Relaxed surfaces of Fe2O3 (Cmcm)

Miller indices refer to the conventional cell with roughly a = 2.9 Å, b = 9.5 Å, c = 7.3 Å. A slab's termination, or an adsorbate's site, needn't be the most stable one. Unless it was free, the lattice is the bulk crystal's, which may come from another functional.

A (011) slab with H added as an adsorbate (Fe24HO36, net moment 1 μB), relaxed in r2SCAN+U with the first 18 atoms held:
61
Lattice="5.6324 0 0 0 11.8645 0 0 0 22.3131" pbc="T T F"
O 0.001 9.961 6.042
O 2.818 9.962 6.042
O 1.413 1.022 6.226
O 4.229 1.022 6.227
O 0.005 3.872 6.641
O 2.821 3.872 6.641
Fe 1.41 11.03 6.818
Fe 4.226 11.03 6.818
O 1.41 6.827 6.964
O 4.226 6.827 6.966
Fe 0.001 8.265 7.144
Fe 2.818 8.265 7.144
Fe 0.006 1.916 7.151
Fe 2.822 1.917 7.151
Fe 1.414 4.962 7.288
Fe 4.23 4.961 7.288
O 1.41 9.32 8.02
O 4.226 9.32 8.02
O 0.003 0.003 8.208
O 2.821 0.03 8.222
O 1.371 2.301 8.713
O 4.264 2.313 8.705
O 2.815 5.072 9.046
O 0 5.029 9.073
O 0.001 7.633 9.542
O 2.817 7.645 9.567
Fe 1.413 0.122 9.667
Fe 4.228 0.114 9.671
Fe 0.001 3.136 9.945
Fe 2.814 3.164 9.917
Fe 1.41 9.086 9.918
Fe 4.226 9.081 9.918
Fe 1.397 6.201 10.118
Fe 4.234 6.199 10.12
O 0.002 10.493 10.28
O 2.818 10.497 10.29
O 5.628 1.128 10.866
O 2.813 1.153 10.943
O 1.377 3.7 11.325
O 4.256 3.705 11.322
O 0 6.2 11.64
O 2.816 6.187 11.621
O 1.402 8.774 11.804
O 4.233 8.773 11.804
Fe 1.368 1.146 12.439
Fe 4.256 1.152 12.436
Fe 2.816 4.393 12.606
Fe 0.001 9.807 12.735
Fe 2.817 9.808 12.707
Fe 0 4.176 12.798
O 1.405 11.201 12.968
O 4.228 11.205 12.965
Fe 1.393 7.049 13.1
Fe 4.24 7.048 13.102
O 5.629 2.201 13.281
O 2.811 2.247 13.374
O 1.409 5.182 13.66
O 4.224 5.18 13.66
O 2.818 8.129 13.82
O 0.001 8.139 13.853
H 2.817 2.232 14.339

A (011) slab with H added as an adsorbate (Fe24HO36, net moment 1 μB), relaxed in r2SCAN+U with the first 18 atoms held:
61
Lattice="5.6324 0 0 0 11.8645 0 0 0 22.3131" pbc="T T F"
O 0.001 9.961 6.042
O 2.818 9.962 6.042
O 1.413 1.022 6.226
O 4.229 1.022 6.227
O 0.005 3.872 6.641
O 2.821 3.872 6.641
Fe 1.41 11.03 6.818
Fe 4.226 11.03 6.818
O 1.41 6.827 6.964
O 4.226 6.827 6.966
Fe 0.001 8.265 7.144
Fe 2.818 8.265 7.144
Fe 0.006 1.916 7.151
Fe 2.822 1.917 7.151
Fe 1.414 4.962 7.288
Fe 4.23 4.961 7.288
O 1.41 9.32 8.02
O 4.226 9.32 8.02
O 0.006 0.042 8.226
O 2.817 0.049 8.233
O 1.403 2.418 8.699
O 4.225 2.439 8.685
O 2.806 5.022 9.057
O 5.624 5.024 9.056
O 0.001 7.605 9.547
O 2.819 7.606 9.557
Fe 4.224 0.036 9.71
Fe 1.416 0.057 9.721
Fe 2.812 3.076 9.937
Fe 5.629 3.129 9.928
Fe 1.41 9.035 9.93
Fe 4.228 9.033 9.931
Fe 1.396 6.158 10.131
Fe 4.225 6.159 10.128
O 0.008 10.457 10.283
O 2.814 10.457 10.288
O 5.609 1.147 10.782
O 2.839 1.156 10.836
O 1.408 3.715 11.208
O 4.211 3.713 11.206
O 2.81 6.147 11.629
O 5.624 6.139 11.634
O 1.406 8.711 11.805
O 4.228 8.722 11.809
Fe 4.324 1.145 12.434
Fe 1.287 1.041 12.502
Fe 2.806 4.329 12.656
Fe 2.818 9.767 12.749
Fe 5.625 4.174 12.787
Fe 0.001 9.757 12.766
O 4.231 11.17 12.943
Fe 1.399 7.026 13.095
Fe 4.232 7.02 13.095
O 1.409 11.075 13.051
O 2.818 2.289 13.327
O 5.586 2.316 13.256
O 1.402 5.15 13.652
O 4.213 5.147 13.651
O 2.818 8.077 13.848
O 5.63 8.083 13.864
H 2.885 2.294 14.291

A (011) slab with H added as an adsorbate (Fe24HO36, net moment 0.1 μB), relaxed in r2SCAN with the first 36 atoms held:
61
Lattice="5.5995 0 0 0 11.8249 0 0 0 22.2805" pbc="T T F"
O 0 10.106 6.069
O 2.8 10.106 6.069
O 1.4 1.204 6.244
O 4.2 1.204 6.244
O 1.4 4.062 6.641
O 4.2 4.062 6.641
Fe 1.4 11.203 6.849
Fe 4.2 11.203 6.849
O 1.4 6.851 6.873
O 4.2 6.851 6.873
Fe 0 2.191 7.111
Fe 2.8 2.191 7.111
Fe 0 5.311 7.081
Fe 2.8 5.311 7.081
Fe 0 8.416 7.062
Fe 2.8 8.416 7.062
O 1.4 9.333 8.024
O 4.2 9.333 8.024
O 0 0.11 8.234
O 2.8 0.11 8.234
O 1.4 2.442 8.67
O 4.2 2.442 8.67
O 0 5.002 9.055
O 2.8 5.002 9.055
O 0 7.692 9.539
O 2.8 7.692 9.539
Fe 1.4 0.154 9.865
Fe 4.2 0.154 9.865
Fe 0 3.143 9.89
Fe 2.8 3.143 9.89
Fe 1.4 6.132 9.915
Fe 4.2 6.132 9.915
Fe 1.4 9.055 9.89
Fe 4.2 9.055 9.89
O 0 10.418 10.242
O 2.8 10.418 10.242
O 0.043 1.163 10.865
O 2.844 1.166 10.859
O 1.41 3.66 11.126
O 4.207 3.753 11.068
O 2.015 6.245 11.647
O 4.788 6.313 11.665
O 1.02 8.723 11.843
O 3.908 8.839 11.995
Fe 5.348 10.054 12.266
Fe 2.976 0.869 12.766
Fe 0.187 1.013 12.802
Fe 1.844 3.878 12.929
Fe 4.642 3.969 12.862
Fe 0.695 6.829 12.89
Fe 3.451 6.766 12.987
Fe 2.396 9.463 12.958
O 1.612 11.233 12.975
O 4.437 11.446 13.05
O 4.409 2.197 13.315
O 1.648 2.091 13.413
O 0.489 4.971 13.569
O 3.253 4.953 13.614
O 2.151 7.83 13.884
O 4.924 7.488 14.133
H 4.994 7.14 15.028

A (011) slab with H added as an adsorbate (Fe24HO36, net moment 1 μB), relaxed in HSE06+D4 with the first 36 atoms held:
61
Lattice="5.5995 0 0 0 11.8249 0 0 0 22.2805" pbc="T T F"
O 0 10.106 6.069
O 2.8 10.106 6.069
O 1.4 1.204 6.244
O 4.2 1.204 6.244
O 1.4 4.062 6.641
O 4.2 4.062 6.641
Fe 1.4 11.203 6.849
Fe 4.2 11.203 6.849
O 1.4 6.851 6.873
O 4.2 6.851 6.873
Fe 0 2.191 7.111
Fe 2.8 2.191 7.111
Fe 0 5.311 7.081
Fe 2.8 5.311 7.081
Fe 0 8.416 7.062
Fe 2.8 8.416 7.062
O 1.4 9.333 8.024
O 4.2 9.333 8.024
O 0 0.11 8.234
O 2.8 0.11 8.234
O 1.4 2.442 8.67
O 4.2 2.442 8.67
O 0 5.002 9.055
O 2.8 5.002 9.055
O 0 7.692 9.539
O 2.8 7.692 9.539
Fe 1.4 0.154 9.865
Fe 4.2 0.154 9.865
Fe 0 3.143 9.89
Fe 2.8 3.143 9.89
Fe 1.4 6.132 9.915
Fe 4.2 6.132 9.915
Fe 1.4 9.055 9.89
Fe 4.2 9.055 9.89
O 0 10.418 10.242
O 2.8 10.418 10.242
O 0.043 1.089 10.887
O 2.849 1.097 10.875
O 1.398 3.627 11.128
O 4.198 3.742 11.053
O 2.036 6.192 11.611
O 4.817 6.269 11.636
O 1.025 8.695 11.797
O 3.85 8.782 11.932
Fe 5.331 10.03 12.369
Fe 3.013 0.863 12.801
Fe 0.212 0.96 12.837
Fe 4.667 3.97 12.865
Fe 0.721 6.868 12.854
Fe 2.385 9.478 12.861
Fe 1.859 3.868 12.952
Fe 3.476 6.77 13.003
O 1.656 11.251 12.962
O 4.44 11.463 13.159
O 4.441 2.196 13.288
O 1.664 2.075 13.423
O 0.505 4.946 13.571
O 3.269 4.928 13.611
O 2.162 7.833 13.858
O 4.952 7.496 14.113
H 5.06 7.177 15.01
